Relaxed structures from a DFT study of the reaction Si-N + H2O → Si-OH + H-N of one molecule with one Si-N bond in amorphous SiBCN with 8% H (modelled as Si28B24N54C8H10)

They can include metastable forms, forms that only their symmetry keeps from distorting, and reference structures, such as a clean host or a free molecule. Many lattices were held, and may come from another functional. Learned potentials proposed many of the starting structures, and made any amorphous part.

A cell of the film with the gas or its products, at a minimum along the reaction's path (24 B, 8 C, 12 H, 54 N, 1 O and 28 Si atoms), relaxed in r2SCAN+rVV10:
127
Lattice="11.104 -0.0794 -0.009 -0.0814 11.1302 0.3757 -0.0096 0.3697 10.8631" pbc="T T T"
Si 5.928 3.837 0.297
N 5.648 5.495 0.314
C 2.518 7.555 0.473
N 9.105 8.939 0.489
N 3.85 10.241 0.583
N 10.805 3.341 0.708
B 8.139 7.829 0.683
N 2.305 4.792 0.773
N 10.983 10.278 1.113
Si 5.75 8.392 1.236
B 9.51 10.122 1.229
C 2.201 1.768 1.347
H 5.495 5.826 1.278
B 2.226 6.156 1.251
Si 1.332 3.431 1.407
Si 4.033 2.252 1.502
Si 2.962 9.036 1.6
B 4.793 10.873 1.571
Si 10.694 6.462 1.759
N 7.165 7.536 1.77
N 5.978 3.253 1.907
B 9.944 3.669 1.858
C 6.022 10.059 1.893
N 9.536 5.044 2.076
N 8.911 11.122 2.082
N 4.538 0.757 2.163
B 0.485 9.914 2.333
N 1.269 6.368 2.364
C 4.347 8.232 2.498
N 1.918 10.017 2.606
Si 2.017 0.563 2.719
B 4.993 4.187 2.757
N 9.904 7.489 2.776
Si 7.411 10.736 2.811
B 6.978 2.779 2.88
N 3.85 3.338 2.885
N 9.856 2.698 3.035
B 8.445 5.098 3.125
N 5.213 5.469 3.11
B 5.083 9.445 3.117
Si 10.02 0.054 3.208
B 0.108 2.352 3.23
N 1.077 3.449 3.206
N 0.377 0.994 3.271
B 9.59 8.765 3.336
C 6.981 1.215 3.439
N 7.76 3.861 3.485
N 10.676 9.645 3.461
Si 7.344 7.47 3.56
Si 4.472 6.825 3.705
B 1.503 6.59 3.771
Si 5.229 0.64 3.877
B 9.842 6.616 3.936
C 8.156 9.09 3.855
Si 2.615 2.998 3.966
N 2.8 1.26 4.133
N 8.445 6.176 4.126
N 5.037 10.041 4.433
Si 9.085 3.211 4.496
N 2.847 6.57 4.498
C 0.158 6.429 4.618
N 5.907 7.489 4.56
B 7.958 1.136 4.651
H 2.487 0.871 5.022
H 6.049 4.171 4.997
N 8.932 11.216 5.009
Si 0.6 4.646 5.146
B 8.179 9.939 5.131
N 2.252 3.934 5.344
O 5.05 1.137 5.451
H 5.387 2.049 5.614
N 8.173 2.225 5.59
N 10.217 3.878 5.628
Si 5.755 8.887 5.553
N 6.017 3.656 5.888
Si 2.862 5.465 5.853
H 0.772 9.24 6.136
N 7.216 9.638 6.147
B 7.392 3.221 6.295
Si 0.152 6.981 6.437
N 4.34 5.379 6.671
N 1.218 5.598 6.769
B 5.108 4.112 6.883
H 8.923 6.747 6.876
N 4.866 8.271 6.872
N 0.762 8.566 6.902
H 7.159 10.181 7.006
N 9.793 6.284 7.145
Si 9.678 4.536 7.203
N 8.032 4.014 7.369
H 4.232 8.901 7.367
Si 4.917 6.72 7.629
H 4.611 1.01 7.831
B 1.067 4.869 8.085
N 5.382 3.521 8.2
N 10.908 4.134 8.426
Si 6.821 4.474 8.55
N 6.343 6.185 8.48
Si 1.226 8.969 8.552
N 4.328 1.242 8.789
N 2.293 5.087 8.808
B 2.472 6.509 8.853
N 3.759 7.043 8.85
N 2.872 9.657 9.023
N 1.295 7.342 9.13
B 4.702 2.594 9.163
H 8.551 7.514 9.576
N -0.038 9.702 9.572
H 9.403 1.409 9.748
N 10.417 1.492 9.664
N 1.825 0.674 9.905
Si 11.039 3.114 9.882
Si 3.234 11.122 9.911
Si 3.748 8.356 9.95
N 1.629 3.064 10.05
N 7.298 3.966 10.121
Si 6.349 6.935 10.078
Si 2.838 4.276 10.197
N 7.99 7.323 10.406
N 5.426 8.416 10.402
Si 0.178 11.252 10.365
H 8.104 4.474 10.501
B 1.168 7.61 10.549
C 4.402 3.293 10.582
B 10.333 8.811 10.626
B 1.929 1.843 10.75
N 10.918 7.564 11.079

A cell of the film after the reaction (24 B, 8 C, 12 H, 54 N, 1 O and 28 Si atoms), relaxed in r2SCAN+rVV10:
127
Lattice="11.104 -0.0794 -0.009 -0.0814 11.1302 0.3757 -0.0096 0.3697 10.8631" pbc="T T T"
Si 5.927 3.835 0.299
N 5.653 5.494 0.319
C 2.519 7.555 0.475
N 9.106 8.94 0.487
N 3.851 10.241 0.586
N 10.805 3.339 0.708
B 8.14 7.83 0.682
N 2.304 4.792 0.774
N 10.983 10.279 1.111
Si 5.75 8.391 1.238
B 9.51 10.124 1.226
C 2.202 1.769 1.349
H 5.502 5.824 1.284
B 2.226 6.156 1.252
Si 1.332 3.431 1.409
Si 4.034 2.252 1.507
Si 2.962 9.036 1.602
B 4.793 10.873 1.575
Si 10.694 6.462 1.758
N 7.166 7.537 1.77
N 5.973 3.249 1.909
B 9.942 3.669 1.856
C 6.022 10.058 1.896
N 9.534 5.045 2.073
N 8.91 11.121 2.081
N 4.539 0.756 2.169
B 0.485 9.915 2.332
N 1.269 6.369 2.365
C 4.347 8.232 2.501
N 1.917 10.018 2.606
Si 2.013 0.564 2.72
B 4.989 4.185 2.76
N 9.903 7.489 2.775
Si 7.413 10.733 2.81
B 6.977 2.778 2.88
N 3.847 3.337 2.89
N 9.852 2.702 3.034
B 8.444 5.098 3.123
N 5.211 5.467 3.11
B 5.084 9.443 3.12
Si 10.018 0.053 3.206
B 0.104 2.354 3.228
N 1.074 3.451 3.207
N 0.371 0.996 3.263
B 9.591 8.765 3.336
C 6.986 1.214 3.438
N 7.757 3.863 3.483
N 10.677 9.645 3.46
Si 7.346 7.47 3.559
Si 4.472 6.824 3.706
B 1.503 6.591 3.772
Si 5.239 0.638 3.874
B 9.843 6.617 3.936
C 8.158 9.09 3.856
Si 2.61 2.997 3.97
N 2.784 1.261 4.138
N 8.447 6.175 4.126
N 5.042 10.041 4.436
Si 9.083 3.214 4.495
N 2.847 6.57 4.499
C 0.158 6.43 4.618
N 5.909 7.487 4.559
B 7.962 1.137 4.651
H 2.469 0.872 5.026
H 6.052 4.177 5
N 8.934 11.215 5.01
Si 0.598 4.647 5.146
B 8.181 9.938 5.132
N 2.248 3.935 5.346
O 5.043 1.15 5.439
H 5.386 2.06 5.602
N 8.174 2.226 5.591
N 10.215 3.882 5.628
Si 5.758 8.883 5.554
N 6.019 3.659 5.889
Si 2.86 5.465 5.855
H 0.775 9.241 6.136
N 7.219 9.633 6.148
B 7.394 3.222 6.296
Si 0.152 6.983 6.438
N 4.339 5.377 6.673
N 1.217 5.601 6.771
B 5.109 4.111 6.885
H 8.922 6.75 6.878
N 4.87 8.268 6.874
N 0.764 8.567 6.903
H 7.16 10.174 7.008
N 9.792 6.286 7.146
Si 9.677 4.539 7.204
N 8.033 4.013 7.372
H 4.235 8.899 7.367
Si 4.918 6.718 7.632
H 4.612 1.009 7.834
B 1.066 4.871 8.086
N 5.382 3.518 8.2
N 10.907 4.136 8.427
N 6.342 6.182 8.483
Si 6.821 4.47 8.552
Si 1.228 8.97 8.552
N 4.33 1.241 8.792
N 2.292 5.087 8.81
B 2.472 6.508 8.854
N 3.759 7.042 8.852
N 2.874 9.657 9.025
N 1.297 7.343 9.13
B 4.701 2.593 9.165
N 10.422 1.492 9.649
H 8.552 7.514 9.576
N -0.037 9.703 9.571
H 9.406 1.409 9.672
N 1.827 0.673 9.909
Si 11.04 3.114 9.881
Si 3.235 11.121 9.914
Si 3.748 8.355 9.952
N 1.629 3.062 10.051
N 7.296 3.959 10.123
Si 6.351 6.934 10.08
Si 2.838 4.276 10.199
N 7.991 7.324 10.406
N 5.426 8.414 10.404
Si 0.18 11.252 10.362
H 8.105 4.462 10.502
B 1.169 7.61 10.55
C 4.401 3.293 10.583
B 10.334 8.812 10.625
B 1.931 1.843 10.752
N 10.919 7.565 11.079

A cell of the film with the gas or its products, at a minimum along the reaction's path (24 B, 8 C, 12 H, 54 N, 1 O and 28 Si atoms), relaxed in r2SCAN+rVV10:
127
Lattice="11.104 -0.0794 -0.009 -0.0814 11.1302 0.3757 -0.0096 0.3697 10.8631" pbc="T T T"
N 5.612 5.476 0.348
N 10.889 7.184 0.27
Si 5.939 3.821 0.364
C 2.469 7.536 0.498
N 9.074 8.939 0.592
N 3.848 10.137 0.559
N 10.793 3.305 0.802
N 2.278 4.772 0.845
B 8.113 7.815 0.758
N 10.933 10.313 1.193
H 5.476 5.817 1.307
B 2.191 6.146 1.289
Si 5.724 8.324 1.3
B 9.462 10.137 1.329
C 2.137 1.729 1.441
Si 3.922 2.245 1.45
Si 1.321 3.411 1.495
B 4.811 10.792 1.477
Si 2.924 8.994 1.629
N 8.942 0.011 1.826
Si 10.682 6.449 1.824
N 7.147 7.487 1.841
N 4.601 0.774 1.933
N 6.109 3.321 1.969
B 9.956 3.613 1.966
C 5.999 9.988 1.967
N 9.55 4.987 2.201
N 1.252 6.349 2.413
B 0.464 9.94 2.394
C 4.296 8.183 2.534
N 1.909 10.011 2.649
N 3.899 3.336 2.838
B 5.059 4.179 2.776
Si 2.076 0.525 2.878
N 9.906 7.471 2.864
Si 7.355 10.7 2.925
B 6.967 2.778 3.008
N 9.908 2.603 3.146
B 8.458 5.044 3.245
N 5.245 5.445 3.213
B 5.028 9.405 3.154
Si 10.024 0.088 3.31
N 1.148 3.378 3.318
B 0.177 2.301 3.386
B 9.575 8.755 3.402
N 0.467 0.945 3.543
N 10.646 9.659 3.521
C 6.768 1.196 3.633
N 7.811 3.792 3.636
Si 7.316 7.439 3.63
Si 4.913 0.651 3.657
B 1.483 6.526 3.825
Si 4.443 6.791 3.757
C 8.135 9.055 3.929
Si 2.76 2.923 4.021
B 9.829 6.567 4
N 3.176 1.176 4.15
N 8.421 6.155 4.201
N 2.825 6.513 4.548
N 4.887 10.07 4.454
Si 9.108 3.101 4.616
N 5.858 7.528 4.595
C 0.141 6.32 4.661
B 7.832 1.093 4.788
H 5.965 4.042 5.04
N 8.861 11.215 5.06
Si 0.632 4.538 5.196
B 8.115 9.933 5.176
N 2.324 3.854 5.4
Si 5.647 8.918 5.578
N 8.138 2.16 5.703
N 10.249 3.768 5.721
N 5.947 3.552 5.943
Si 2.864 5.409 5.906
H 0.732 9.09 6.081
N 7.095 9.703 6.16
B 7.324 3.171 6.356
Si 0.129 6.881 6.472
N 4.337 5.357 6.725
N 1.209 5.503 6.806
B 5.076 4.063 6.93
H 8.903 6.654 6.878
N 4.799 8.266 6.906
N 0.694 8.47 6.89
H 1.681 11.3 6.877
H 7.067 10.208 7.042
H 0.138 11.213 7.131
N 9.767 6.201 7.18
Si 9.654 4.465 7.266
N 7.987 3.984 7.407
H 4.149 8.87 7.415
O 1.008 11.024 7.526
Si 4.883 6.712 7.678
H 4.619 1.006 7.918
B 1.039 4.839 8.149
N 5.353 3.52 8.269
N 10.881 4.104 8.505
N 6.321 6.188 8.521
Si 1.163 9.063 8.502
Si 6.792 4.473 8.594
N 4.282 1.248 8.851
N 2.233 5.117 8.895
B 2.416 6.547 8.894
N 3.723 7.044 8.893
N 2.85 9.651 9.036
N 1.251 7.404 9.134
B 4.669 2.605 9.22
H 8.532 7.516 9.643
N 10.999 9.621 9.626
H 9.374 1.413 9.746
N 10.392 1.489 9.71
Si 3.183 11.1 9.935
N 1.796 0.64 10.015
Si 11.023 3.099 9.962
Si 3.718 8.366 9.992
N 1.616 3.044 10.128
Si 6.327 6.921 10.122
N 7.282 3.957 10.156
Si 2.802 4.289 10.255
Si 0.136 11.243 10.428
H 8.098 4.444 10.54
N 7.967 7.322 10.468
N 5.405 8.389 10.456
C 4.372 3.313 10.627
B 1.118 7.628 10.556
B 10.292 8.809 10.696
B 1.893 1.815 10.837

A cell of the film after the reaction (24 B, 8 C, 12 H, 54 N, 1 O and 28 Si atoms), relaxed in r2SCAN+rVV10:
127
Lattice="11.104 -0.0794 -0.009 -0.0814 11.1302 0.3757 -0.0096 0.3697 10.8631" pbc="T T T"
Si 5.93 3.855 0.38
N 5.658 5.504 0.411
C 2.485 7.613 0.435
N 9.003 8.945 0.635
N 3.893 10.197 0.651
N 10.826 3.341 0.764
B 8.104 7.79 0.823
N 2.283 4.822 0.867
N 10.908 10.311 1.136
B 2.186 6.213 1.242
B 9.43 10.151 1.323
C 2.151 1.771 1.415
H 5.557 5.843 1.374
Si 5.734 8.333 1.36
Si 3.96 2.308 1.478
Si 1.337 3.452 1.484
Si 2.934 9.034 1.624
B 4.834 10.824 1.566
Si 10.685 6.489 1.746
N 8.926 0.016 1.833
B 9.944 3.632 1.9
N 7.136 7.477 1.897
N 4.597 0.818 1.984
N 6.005 3.284 1.98
C 5.999 9.986 2.05
N 9.513 5 2.12
B 0.452 9.956 2.345
N 1.245 6.421 2.358
C 4.27 8.193 2.555
N 1.892 10.045 2.611
Si 2.074 0.555 2.841
B 5.005 4.204 2.809
N 9.888 7.456 2.826
N 3.836 3.384 2.882
B 6.91 2.756 2.998
Si 7.357 10.706 2.968
N 9.876 2.624 3.076
B 8.416 5.031 3.173
N 5.234 5.461 3.245
B 5.01 9.402 3.21
Si 10.014 0.064 3.289
B 0.124 2.285 3.32
N 1.101 3.382 3.345
B 9.573 8.734 3.39
N 0.442 0.947 3.462
N 10.645 9.645 3.481
C 6.741 1.191 3.642
N 7.774 3.776 3.57
Si 4.885 0.655 3.701
Si 7.306 7.431 3.665
B 1.462 6.525 3.783
Si 4.411 6.804 3.775
B 9.8 6.497 3.91
C 8.158 9.028 3.967
Si 2.742 2.927 4.079
N 3.139 1.192 4.159
N 8.396 6.116 4.157
N 2.773 6.534 4.536
N 4.846 10.079 4.503
Si 9.063 3.079 4.559
C 0.1 6.191 4.556
N 5.839 7.551 4.604
N 8.937 0.1 4.656
B 7.811 1.093 4.781
Si 0.581 4.397 4.91
H 5.927 4.083 5.03
B 8.128 9.94 5.187
N 2.242 3.909 5.414
Si 5.654 8.936 5.601
N 8.094 2.169 5.677
N 10.254 3.682 5.651
N 5.914 3.606 5.94
H 11.02 8.995 5.883
Si 2.745 5.479 5.951
N 7.093 9.748 6.161
B 7.276 3.169 6.347
Si 11.028 6.683 6.315
N 4.26 5.397 6.74
N -0.051 8.434 6.687
H 1.43 10.558 6.732
H 8.756 6.479 6.827
B 5.042 4.126 6.93
N 1.209 5.731 6.888
N 4.852 8.275 6.939
H 7.076 10.252 7.044
N 9.64 6.047 7.088
Si 9.643 4.34 7.218
N 7.966 3.901 7.423
H 4.514 8.964 7.616
Si 4.87 6.722 7.707
O 1.269 10.441 7.677
H 4.713 1.073 8.034
B 0.98 4.993 8.162
Si 0.487 9.071 8.199
N 5.336 3.603 8.269
H 2.906 9.747 8.276
N 10.877 4.125 8.471
Si 6.799 4.482 8.602
N 6.326 6.2 8.555
B 2.36 6.729 8.841
N 4.36 1.369 8.944
N 3.721 7.098 8.919
N 2.097 5.314 9.004
N 1.261 7.747 9
N 3.517 9.823 9.082
B 4.678 2.724 9.254
H 9.418 1.45 9.593
N 10.738 9.694 9.566
N 10.432 1.531 9.669
H 8.601 7.458 9.729
Si 11.062 3.129 9.917
N 1.833 0.613 9.993
Si 3.854 8.405 10.019
Si 3.335 11.211 10.025
N 1.66 3.069 10.077
N 7.269 3.959 10.173
Si 6.383 6.914 10.167
Si 2.781 4.38 10.251
Si 0.133 11.264 10.366
N 8.025 7.258 10.546
B 1.136 7.854 10.459
N 5.5 8.382 10.528
C 4.355 3.416 10.642
H 8.105 4.416 10.55
B 10.187 8.866 10.694
B 1.914 1.834 10.803
N 10.899 7.651 11.068

A cell of the film after the reaction (24 B, 8 C, 12 H, 54 N, 1 O and 28 Si atoms), relaxed in r2SCAN+rVV10:
127
Lattice="10.8707 -0.2289 -0.0519 -0.2231 10.5665 0.1916 -0.0563 0.1841 11.2328" pbc="T T T"
H 7.119 0.14 0.093
H 8.947 4.262 0.117
N 10.791 -0.009 0.386
Si 4.955 7.098 0.445
N 2.192 1.1 0.637
N 3.267 4.321 0.623
H 2.529 3.639 0.742
Si 8.465 2.121 0.819
N 9.199 3.659 0.901
B 0.804 1.228 1.005
N 6.644 7.362 0.988
N 8.669 8.884 1.072
B 9.332 10.204 1.204
Si 5.656 2.999 1.536
N 3.816 6.823 1.636
N 8.963 0.721 1.73
N 6.963 1.976 1.725
N 4.128 10.148 1.69
Si 3.222 0.847 1.976
Si 3.883 5.125 2.046
N 0.508 2.117 2.078
B 9.257 4.246 2.234
Si 7.055 5.96 2.218
Si 7.53 8.446 2.337
N 4.284 2.201 2.494
C 5.742 4.628 2.458
N 8.646 5.474 2.571
Si 7.608 0.819 2.796
N 6.704 9.804 2.903
B 0.386 3.149 3.084
Si 5 9.67 3.114
B 0.558 1.105 3.17
Si 3.169 7.173 3.178
N 9.943 3.499 3.27
H 0.866 7.544 3.281
C 1.995 0.504 3.429
N 2.765 5.405 3.359
N 1.739 8.033 3.494
C 7.321 7.196 3.627
N 4.501 8.181 3.788
B 8.472 6.098 4.105
N 5.113 0.233 4.172
N 10.437 0.932 4.168
Si 4.677 1.85 4.185
N 7.851 1.686 4.301
B 2.265 1.866 4.332
C 1.441 3.164 4.302
B 2.44 4.402 4.442
Si 6.176 4.512 4.413
Si 9.409 2.386 4.457
Si 1.546 9.41 4.49
Si 5.796 7.406 4.623
N 5.173 5.842 4.872
N 9.711 6.617 4.858
N 7.774 4.983 4.973
H 10.357 5.833 4.988
N -0.076 9.486 5.149
B 0.083 0.325 5.311
N 3.345 1.777 5.305
C 5.694 2.928 5.263
H 4.982 10.349 5.278
B 6.857 1.868 5.398
N 3.218 4.516 5.626
B 0.639 2.538 5.696
B 3.996 5.76 5.664
N 10.169 2.833 5.941
Si 10.151 7.897 5.928
N 2.505 9.374 5.927
H 7.604 0.128 6.097
Si 2.81 0.451 6.298
N 6.068 8.046 6.252
N 6.988 0.873 6.429
C 0.965 1.103 6.432
B 7.883 5.114 6.435
Si 4.253 3.461 6.489
B 7.464 7.681 6.605
N 8.618 8.563 6.716
C 3.669 6.766 6.766
N 0.645 7.55 6.962
Si 2.348 8.001 7.025
B 5.009 7.5 7.074
N 7.632 6.356 7.207
N 8.07 3.876 7.268
N 5.207 4.664 7.436
H 0.462 6.645 7.414
Si 9.66 3.212 7.523
N 3.894 0.216 7.622
B 7.065 1.019 7.85
N 3.513 2.78 7.94
Si 6.589 3.932 8.148
O 10.607 4.412 8.143
B 4.274 5.728 8.08
Si 0.326 0.752 8.187
Si 8.569 9.243 8.34
N 8.039 0.197 8.543
Si 4.527 1.522 8.55
N 5.166 7.134 8.546
N 9.991 1.776 8.585
C 6.261 2.135 8.63
N 2.905 8.593 8.636
N 10.172 9.603 8.725
B 2.709 10.054 8.707
H 0.427 4.305 8.785
Si 6.95 6.641 8.803
B 2.936 3.688 8.921
H -0.049 9.055 8.886
N 1.797 0.295 9.095
N 3.381 5.048 9.208
B 8.771 1.287 9.256
B 4.128 8.103 9.259
N 6.929 5.069 9.503
N 7.747 8.075 9.475
N 2.014 2.991 9.788
B 6.705 2.424 10.116
N 4.154 0.912 10.158
Si 2.473 1.368 10.234
N 8.064 1.987 10.378
H 1.569 3.534 10.52
B 5.975 4.762 10.538
B 3.716 5.098 10.625
N 4.425 8.539 10.608
N 5.894 3.383 10.999
N 5.008 5.768 10.953
Si 7.396 8.707 11.073
N 6.341 10.084 11.156
Si 4.637 10.17 11.256
H 0.09 10.287 11.255

A cell of the film with the gas or its products, at a minimum along the reaction's path (24 B, 8 C, 12 H, 54 N, 1 O and 28 Si atoms), relaxed in r2SCAN+rVV10:
127
Lattice="10.8707 -0.2289 -0.0519 -0.2231 10.5665 0.1916 -0.0563 0.1841 11.2328" pbc="T T T"
H 8.943 4.212 0.052
N 10.751 0.003 0.239
H 7.098 0.067 0.171
H 3.516 3.093 0.177
Si 5.03 7.025 0.455
N 2.186 0.943 0.566
N 3.097 4.472 0.563
H 2.092 4.334 0.665
Si 8.557 2.075 0.815
N 9.239 3.643 0.846
B 0.82 1.162 0.906
N 6.716 7.291 0.963
N 8.715 8.843 1.044
B 9.359 10.17 1.147
Si 5.777 2.967 1.606
N 4.19 10.134 1.642
N 9.027 0.67 1.724
N 7.036 1.906 1.691
N 3.907 6.808 1.662
Si 3.259 0.826 1.9
N 0.579 2.079 1.987
Si 3.902 5.113 2.034
B 9.313 4.241 2.168
Si 7.107 5.933 2.216
Si 7.589 8.404 2.317
N 4.353 2.181 2.473
C 5.781 4.601 2.461
N 8.695 5.448 2.548
Si 7.659 0.762 2.779
N 6.754 9.758 2.874
B 0.462 3.116 2.987
B 0.639 1.069 3.084
Si 5.049 9.657 3.09
N 10.026 3.484 3.167
Si 3.227 7.162 3.183
H 0.922 7.518 3.244
N 2.797 5.391 3.348
C 2.064 0.482 3.372
N 1.79 8.015 3.452
C 7.369 7.166 3.619
N 4.548 8.177 3.784
N 10.49 0.87 4.044
B 8.524 6.065 4.102
N 5.206 0.216 4.16
N 7.907 1.712 4.216
Si 4.739 1.822 4.177
C 1.473 3.145 4.245
B 2.31 1.853 4.272
Si 9.5 2.326 4.289
B 2.472 4.379 4.42
Si 6.216 4.488 4.44
Si 1.592 9.392 4.446
Si 5.842 7.395 4.614
N 5.211 5.827 4.868
N 9.765 6.584 4.854
N 7.823 4.957 4.968
H 10.411 5.8 4.982
N -0.036 9.456 5.091
B 0.117 0.299 5.225
N 3.378 1.779 5.243
C 5.757 2.868 5.278
H 5.02 10.313 5.261
B 7.084 1.98 5.419
B 0.652 2.53 5.642
N 3.253 4.495 5.608
B 4.024 5.75 5.654
N 10.162 2.799 5.818
Si 10.203 7.885 5.907
N 2.542 9.37 5.876
Si 2.84 0.447 6.238
N 6.113 8.052 6.231
C 0.98 1.095 6.338
B 7.949 5.109 6.437
Si 4.273 3.432 6.489
N 7.728 1.423 6.602
B 7.511 7.681 6.574
C 3.706 6.771 6.741
N 8.676 8.539 6.687
B 5.055 7.495 7.049
N 0.711 7.577 6.958
Si 2.425 8.055 7.031
Si 9.098 2.501 7.098
N 7.662 6.356 7.178
N 8.119 3.924 7.3
N 4.02 0.256 7.428
N 5.221 4.648 7.434
H 0.551 6.685 7.432
B 7.21 1.102 7.904
N 3.538 2.774 7.971
B 4.298 5.729 8.045
Si 0.39 0.748 8.111
Si 6.611 3.951 8.151
Si 8.623 9.236 8.298
N 9.944 1.707 8.444
Si 4.574 1.473 8.451
N 5.215 7.103 8.513
N 8.026 0.12 8.622
N 3.037 8.654 8.6
C 6.28 2.13 8.696
N 10.232 9.594 8.666
Si 6.994 6.649 8.765
H 0.016 9.045 8.786
B 2.953 10.178 8.837
B 2.833 3.713 8.871
N 1.846 0.405 8.986
N 3.358 5.077 9.161
B 4.186 8.067 9.231
B 8.829 1.194 9.278
N 7.805 8.052 9.447
N 6.979 5.093 9.488
N 1.837 3.033 9.645
N 4.034 0.377 9.805
B 6.84 2.417 10.132
Si 2.524 1.446 10.174
H 1.263 3.571 10.287
N 8.166 1.939 10.385
B 6.056 4.778 10.53
B 3.67 5.195 10.557
N 4.486 8.404 10.606
H 4.796 2.808 10.677
O 3.893 2.436 10.965
N 6.089 3.418 11.042
N 5.015 5.69 10.954
Si 7.447 8.669 11.042
H 0.037 10.317 11.078
Si 4.655 10.012 11.212
N 6.361 10.017 11.172

A cell of the film with the gas or its products, at a minimum along the reaction's path (24 B, 8 C, 12 H, 54 N, 1 O and 28 Si atoms), relaxed in r2SCAN+rVV10:
127
Lattice="10.8707 -0.2289 -0.0519 -0.2231 10.5665 0.1916 -0.0563 0.1841 11.2328" pbc="T T T"
H 8.938 4.205 0.089
H 7.062 0.06 0.205
N 10.825 -0.02 0.348
Si 5.049 6.994 0.472
N 2.232 1.097 0.615
H 2.31 3.907 0.63
N 3.214 4.369 0.562
Si 8.541 2.073 0.842
N 9.245 3.633 0.877
B 0.849 1.205 0.972
N 6.729 7.284 0.987
N 8.72 8.851 1.067
B 9.387 10.169 1.194
Si 5.777 2.979 1.58
N 7.027 1.904 1.722
N 3.911 6.776 1.667
N 4.167 10.115 1.686
N 9.031 0.672 1.75
Si 3.277 0.844 1.937
N 0.567 2.099 2.045
Si 3.914 5.079 2.036
B 9.32 4.242 2.192
Si 7.12 5.933 2.231
Si 7.59 8.409 2.339
N 4.364 2.181 2.476
C 5.796 4.601 2.481
N 8.712 5.458 2.561
Si 7.66 0.761 2.797
N 6.749 9.758 2.911
B 0.46 3.136 3.036
B 0.644 1.085 3.134
Si 5.044 9.643 3.119
N 10.025 3.5 3.212
Si 3.235 7.147 3.184
N 2.791 5.381 3.339
H 0.936 7.555 3.284
C 2.086 0.516 3.421
N 1.817 8.029 3.495
C 7.381 7.166 3.638
N 4.559 8.155 3.796
N 10.493 0.873 4.086
B 8.54 6.071 4.114
N 5.163 0.2 4.19
N 7.91 1.701 4.24
Si 4.756 1.817 4.165
B 2.322 1.883 4.322
Si 9.495 2.328 4.316
C 1.466 3.16 4.29
B 2.454 4.403 4.42
Si 6.235 4.494 4.43
Si 1.628 9.415 4.487
Si 5.856 7.39 4.633
N 5.23 5.819 4.903
N 9.777 6.597 4.87
N 7.838 4.958 4.977
H 10.43 5.818 4.993
N -0.001 9.469 5.13
B 0.13 0.311 5.266
N 3.406 1.835 5.303
C 5.764 2.877 5.256
H 4.971 10.305 5.295
B 7.078 1.976 5.432
N 3.233 4.53 5.608
B 0.642 2.545 5.682
B 4.028 5.765 5.663
N 10.15 2.798 5.849
Si 10.214 7.896 5.928
N 2.579 9.412 5.923
N 6.12 8.068 6.244
Si 2.839 0.479 6.311
C 0.984 1.118 6.385
Si 4.231 3.38 6.366
B 7.952 5.113 6.446
N 7.701 1.427 6.625
B 7.517 7.687 6.59
C 3.712 6.792 6.743
N 8.683 8.544 6.707
N 0.722 7.593 6.977
Si 9.076 2.496 7.119
B 5.061 7.513 7.059
Si 2.434 8.074 7.054
N 7.658 6.358 7.187
N 8.115 3.926 7.307
N 5.204 4.638 7.466
H 0.568 6.703 7.457
N 3.943 0.386 7.563
B 7.169 1.114 7.928
N 3.591 2.929 8.036
B 4.279 5.774 8.049
Si 0.363 0.768 8.158
Si 6.627 3.957 8.177
H 4.383 3.601 8.29
Si 8.607 9.246 8.319
N 9.911 1.712 8.473
N 5.212 7.107 8.518
N 7.991 0.124 8.639
N 3.034 8.654 8.614
Si 4.532 1.514 8.743
C 6.264 2.148 8.732
N 10.213 9.609 8.7
Si 6.993 6.646 8.783
H -0.004 9.059 8.829
B 2.676 3.83 8.91
B 2.95 10.167 8.899
N 1.808 0.456 9.055
N 3.292 5.149 9.186
B 8.789 1.195 9.304
B 4.18 8.062 9.257
N 6.995 5.089 9.502
N 7.798 8.055 9.465
N 1.725 3.111 9.664
N 3.993 0.212 9.866
Si 2.48 1.511 10.212
B 6.812 2.43 10.179
H 1.029 3.614 10.208
N 8.143 1.926 10.419
O 4.008 2.333 10.437
B 6.073 4.763 10.559
B 3.688 5.181 10.584
N 4.487 8.355 10.633
H 3.91 3.226 10.833
N 5.036 5.697 10.936
N 6.112 3.436 11.089
Si 7.447 8.671 11.067
N 6.34 9.995 11.219
H 0.12 10.306 11.182
Si 4.63 9.95 11.261
